Relaxed structures: Lu2PbCl2

Sheets with different numbers of (0001) layers were taken from layered Lu2PbCl2, stacked as in the bulk. Indices refer to the conventional cell of the ordered crystal (R-3m). Each sheet stands free in vacuum, and its atoms and in-plane lattice relaxed.

Lu2PbCl2 (R-3m), relaxed in rVV10:
{"group": "R-3m", "cell": {"a": 4.17, "c": 27.558}, "sites": [["Cl", "6c", 0, 0, 0.2154], ["Lu", "6c", 0, 0, 0.3985], ["Pb", "3a", 0, 0, 0]]}

Lu2PbCl2 (R-3m), relaxed in r2SCAN+rVV10:
{"group": "R-3m", "cell": {"a": 4.128, "c": 27.563}, "sites": [["Cl", "6c", 0, 0, 0.2176], ["Lu", "6c", 0, 0, 0.3962], ["Pb", "3a", 0, 0, 0]]}

A sheet of Lu2PbCl2 (R-3m), 1 layer, relaxed in r2SCAN+D3(BJ):
5
Lattice="4.1346 0 0 -2.0673 3.5806 0 0 0 19.4995" pbc="T T F"
Cl 0 2.387 6.547
Lu 2.067 1.194 8.017
Pb 0 0 9.75
Lu 0 2.387 11.482
Cl 2.067 1.194 12.953

A sheet of Lu2PbCl2 (R-3m), 1 layer, relaxed in rVV10:
5
Lattice="4.1554 0 0 -2.0777 3.5987 0 0 0 19.4995" pbc="T T F"
Cl 0 2.399 6.472
Lu 2.078 1.2 7.948
Pb 0 0 9.75
Lu 0 2.399 11.551
Cl 2.078 1.2 13.027

A sheet of Lu2PbCl2 (R-3m), 1 layer, relaxed in r2SCAN+rVV10:
5
Lattice="4.1264 0 0 -2.0632 3.5736 0 0 0 19.4995" pbc="T T F"
Cl 0 2.382 6.548
Lu 2.063 1.191 8.017
Pb 0 0 9.75
Lu 0 2.382 11.483
Cl 2.063 1.191 12.951

A sheet of Lu2PbCl2 (R-3m), 2 layers, relaxed in r2SCAN+D3(BJ):
10
Lattice="4.1345 0 0 -2.0673 3.5806 0 0 0 28.6844" pbc="T T F"
Cl 0 2.387 6.539
Lu 2.067 1.194 8.009
Pb 0 0 9.742
Lu 0 2.387 11.473
Cl 2.067 1.194 12.93
Cl 0 0 15.755
Lu 0 2.387 17.211
Pb 2.067 1.194 18.943
Lu 0 0 20.675
Cl 0 2.387 22.145

A sheet of Lu2PbCl2 (R-3m), 2 layers, relaxed in rVV10:
10
Lattice="4.164 0 0 -2.082 3.6062 0 0 0 28.6844" pbc="T T F"
Cl 0 2.404 6.475
Lu 2.082 1.202 7.949
Pb 0 0 9.745
Lu 0 2.404 11.543
Cl 2.082 1.202 12.999
Cl 0 0 15.685
Lu 0 2.404 17.141
Pb 2.082 1.202 18.94
Lu 0 0 20.736
Cl 0 2.404 22.209

A sheet of Lu2PbCl2 (R-3m), 2 layers, relaxed in r2SCAN+rVV10:
10
Lattice="4.127 0 0 -2.0635 3.5741 0 0 0 28.6844" pbc="T T F"
Cl 0 2.383 6.54
Lu 2.063 1.191 8.008
Pb 0 0 9.742
Lu 0 2.383 11.477
Cl 2.063 1.191 12.934
Cl 0 0 15.75
Lu 0 2.383 17.208
Pb 2.063 1.191 18.942
Lu 0 0 20.676
Cl 0 2.383 22.144

A sheet of Lu2PbCl2 (R-3m), 3 layers, relaxed in r2SCAN+D3(BJ):
15
Lattice="4.1349 0 0 -2.0675 3.581 0 0 0 37.8693" pbc="T T F"
Cl 0 2.387 6.542
Lu 2.067 1.194 8.012
Pb 0 0 9.745
Lu 0 2.387 11.476
Cl 2.067 1.194 12.931
Cl 0 0 15.748
Lu 0 2.387 17.203
Pb 2.067 1.194 18.935
Lu 0 0 20.666
Cl 0 2.387 22.122
Cl 2.067 1.194 24.938
Lu 0 0 26.393
Pb 0 2.387 28.125
Lu 2.067 1.194 29.857
Cl 0 0 31.327

A sheet of Lu2PbCl2 (R-3m), 3 layers, relaxed in rVV10:
15
Lattice="4.1663 0 0 -2.0832 3.6082 0 0 0 37.8693" pbc="T T F"
Cl 0 2.405 6.483
Lu 2.083 1.203 7.956
Pb 0 0 9.751
Lu 0 2.405 11.548
Cl 2.083 1.203 13.003
Cl 0 0 15.683
Lu 0 2.405 17.138
Pb 2.083 1.203 18.935
Lu 0 0 20.731
Cl 0 2.405 22.186
Cl 2.083 1.203 24.867
Lu 0 0 26.321
Pb 0 2.405 28.118
Lu 2.083 1.203 29.913
Cl 0 0 31.386

A sheet of Lu2PbCl2 (R-3m), 3 layers, relaxed in r2SCAN+rVV10:
15
Lattice="4.1276 0 0 -2.0638 3.5746 0 0 0 37.8693" pbc="T T F"
Cl 0 2.383 6.542
Lu 2.064 1.192 8.009
Pb 0 0 9.743
Lu 0 2.383 11.477
Cl 2.064 1.192 12.934
Cl 0 0 15.743
Lu 0 2.383 17.2
Pb 2.064 1.192 18.935
Lu 0 0 20.669
Cl 0 2.383 22.127
Cl 2.064 1.192 24.935
Lu 0 0 26.392
Pb 0 2.383 28.126
Lu 2.064 1.192 29.86
Cl 0 0 31.327
